Crystal record: NaBe4Sb3 (R-3m)

This crystal was built from NaBe4As3 (R-3m; itself a constructed crystal) by replacing As by Sb.

Method
VASP relaxed the cell in r2SCAN, with PBE PAW potentials (Be, Na_pv, Sb), a 450 eV cutoff, Gaussian smearing of 0.1 eV. A copy was also relaxed with PBEsol (VASP), the machine-learned potential PET-OMat-S and MS1 (VASP).

Computing times, on virtual CPUs of a shared Intel Xeon server
Method | k-points | One run
r2SCAN (VASP) | 11×11×11 | 7.8 min on 1 CPU
PBEsol (VASP) | 11×11×11 | 2.1 min on 1 CPU
r2SCAN+rVV10 (VASP) | 11×11×11 | 7.6 min on 1 CPU
MS1 (VASP) | 11×11×11 | 3.9 min on 2 CPUs
HSE06 (VASP) | 10×10×10 | 34 min on 16 CPUs
PET-OMat-S | n/a | under 1 s on 1 CPU
One run is the wall time to compute the 8-atom cell from scratch, at fixed geometry with those k-points, plus any analysis of its bands, orbitals and charges, which differs between methods. HSE06 (VASP) takes its exact exchange from every second k-point along each axis.

A machine-learned potential finds that this structure, once disturbed, distorts and gains at least 15 meV per atom. MS1 is a meta-GGA “made simple”, with one fitted parameter. The density of states is a broadened average over interpolated bands, and can be 20% or more from the value at the Fermi level itself.

Structure
The crystal is trigonal (R-3m). Its primitive cell in extended XYZ format, in Å:
8
Lattice="-4.0969 0 0 2.0484 -3.548 0 2.0484 1.1827 11.1958" pbc="T T T"
Be 0 0 6.644
Be 0 -2.365 4.552
Be -2.048 -1.183 2.859
Be 2.048 -1.183 8.337
Na 0 0 0
Sb 2.048 -1.183 5.598
Sb 0 0 9.032
Sb 0 -2.365 2.164

Properties
Property | r2SCAN | PBEsol | PET-OMat-S | MS1
Formation energy (eV/atom) | 0.067 | 0.140 | 0.134 | 0.116
Volume per atom (Å³) | 20.34 | 19.86 | 20.47 | 20.39
Bulk modulus (GPa) | n/a | 46 | 40 | n/a
Density of states at E_F (states/eV per atom) | 0.08 | 0.12 | n/a | 0.09
Shear modulus (GPa) | n/a | 16 | 16 | n/a
Debye temperature from elasticity (K) | n/a | 233 | 238 | n/a
Highest phonon at Γ (cm⁻¹) | n/a | 513 | 510 | n/a

It has no band gap in r2SCAN, and the states at the Fermi level are mainly Sb p, Be s and Be p.

Stability
At 0 K, PBEsol finds it unstable, with imaginary vibration at the zone centre (down to 41i cm⁻¹). In r2SCAN it is unstable against its elements.